Relaxed structures: I41/amd Sn(101) on P63/mmc Ti2GaN(0001)

3 cells of Sn(101) on 8 of Ti2GaN(0001), with [010] along [11-20]; the film is strained by +4.0% and +2.6% in the plane and −2.8% along its normal. The learned potential PET-MAD placed the film on the substrate, for up to three pairs of terminations. DFT then relaxed up to 6 Å on each side of the interface, with the rest of the substrate held and the rest of the film rigid, and the same atoms of each slab alone.

The interface (Ga16N16Sn30Ti32), relaxed in r2SCAN+rVV10:
94
Lattice="-5.9861 0 0 2.993 -10.3682 0 0 0 38.4" pbc="T T F"
Ga -2.996 -8.641 7.129
Ga -0.003 -8.641 7.129
Ga -1.499 -6.049 7.129
Ga 1.494 -6.049 7.129
Ga -2.996 -3.457 7.129
Ga -0.003 -3.457 7.129
Ga -4.492 -0.865 7.129
Ga -1.499 -0.865 7.129
Ti -1.5 -9.504 9.286
Ti 1.493 -9.504 9.286
Ti -2.997 -6.912 9.286
Ti -0.003 -6.912 9.286
Ti -4.493 -4.32 9.286
Ti -1.5 -4.32 9.286
Ti -2.997 -1.728 9.286
Ti -0.003 -1.728 9.286
N -0.005 -10.367 10.439
N 2.988 -10.367 10.439
N -1.501 -7.775 10.439
N 1.492 -7.775 10.439
N -2.998 -5.183 10.439
N -0.005 -5.183 10.439
N -4.494 -2.591 10.439
N -1.501 -2.591 10.439
Ti -2.998 -8.639 11.595
Ti -0.005 -8.639 11.595
Ti -1.502 -6.047 11.595
Ti 1.491 -6.047 11.595
Ti -2.998 -3.455 11.595
Ti -0.005 -3.455 11.595
Ti -4.495 -0.863 11.595
Ti -1.502 -0.863 11.595
Ga -1.496 -9.504 13.729
Ga 1.496 -9.504 13.729
Ga -2.993 -6.912 13.729
Ga 0 -6.912 13.729
Ga -4.49 -4.32 13.729
Ga -1.496 -4.32 13.729
Ga -2.993 -1.728 13.729
Ga 0 -1.728 13.729
Ti -2.997 -8.643 15.899
Ti -0.004 -8.646 15.891
Ti -1.505 -6.06 15.875
Ti 1.496 -6.055 15.875
Ti -3 -3.468 15.881
Ti -0.012 -3.461 15.878
Ti -4.502 -0.854 15.878
Ti -1.503 -0.857 15.882
N -0.003 -10.367 17.037
N -2.993 -5.176 17.016
N -0.002 -5.177 16.998
N -4.503 -2.601 16.988
N -1.51 -2.598 17.025
N -1.502 -7.782 17.061
N 1.496 -7.775 17.053
N -0.006 -0.001 17.05
Ti -0.002 -6.88 18.147
Ti -3.016 -1.735 18.134
Ti -1.491 -9.501 18.22
Ti 1.495 -9.499 18.226
Ti -2.998 -6.885 18.188
Ti -4.497 -4.318 18.212
Ti -1.482 -4.33 18.203
Ti -0.015 -1.733 18.154
Sn 0.016 -8.501 20.479
Sn -2.935 -5.001 20.535
Sn -4.521 -2.198 20.486
Sn -1.602 -1.177 20.499
Sn -2.936 -8.735 20.582
Sn 0.025 -5.285 20.588
Sn -2.914 -6.858 22.913
Sn 0.168 -10.204 23.035
Sn 0.168 -3.188 23.019
Sn 0.089 -7.08 23.371
Sn -5.823 -0.165 23.405
Sn -2.85 -3.749 23.503
Sn -2.829 -8.423 25.591
Sn 0.164 -4.967 25.591
Sn -2.829 -1.511 25.591
Sn 0.164 -8.844 26.228
Sn -2.829 -5.388 26.228
Sn 0.165 -1.932 26.228
Sn -2.837 -10.126 28.436
Sn 0.157 -6.67 28.436
Sn -2.837 -3.214 28.436
Sn -2.835 -7.012 28.876
Sn 0.159 -3.556 28.876
Sn -2.835 -0.1 28.876
Sn 0.158 -8.296 31.059
Sn -2.836 -4.84 31.059
Sn 0.157 -1.383 31.059
Sn -2.836 -8.797 31.366
Sn 0.157 -5.341 31.366
Sn -2.836 -1.885 31.366

The strained slab of I41/amd Sn(101) alone (Sn30), relaxed in r2SCAN+rVV10:
30
Lattice="-5.9861 0 0 2.993 -10.3682 0 0 0 24" pbc="T T F"
Sn 0.14 -8.465 6.574
Sn -2.854 -5.008 6.573
Sn 0.139 -1.553 6.573
Sn -2.861 -8.947 6.767
Sn 0.132 -5.491 6.765
Sn -2.861 -2.034 6.766
Sn 0.146 -10.359 9.008
Sn -2.847 -6.903 9.008
Sn 0.146 -3.449 9.007
Sn 0.136 -7.168 9.467
Sn -2.857 -3.712 9.467
Sn -5.85 -0.257 9.467
Sn -2.884 -8.435 11.679
Sn 0.109 -4.979 11.679
Sn -2.884 -1.523 11.679
Sn 0.109 -8.856 12.316
Sn -2.884 -5.4 12.316
Sn 0.109 -1.944 12.316
Sn -2.892 -10.138 14.524
Sn 0.101 -6.682 14.524
Sn -2.892 -3.226 14.524
Sn -2.89 -7.024 14.965
Sn 0.103 -3.568 14.965
Sn -2.89 -0.112 14.965
Sn 0.102 -8.307 17.147
Sn -2.891 -4.851 17.147
Sn 0.102 -1.395 17.147
Sn -2.892 -8.809 17.454
Sn 0.101 -5.352 17.454
Sn -2.892 -1.896 17.454
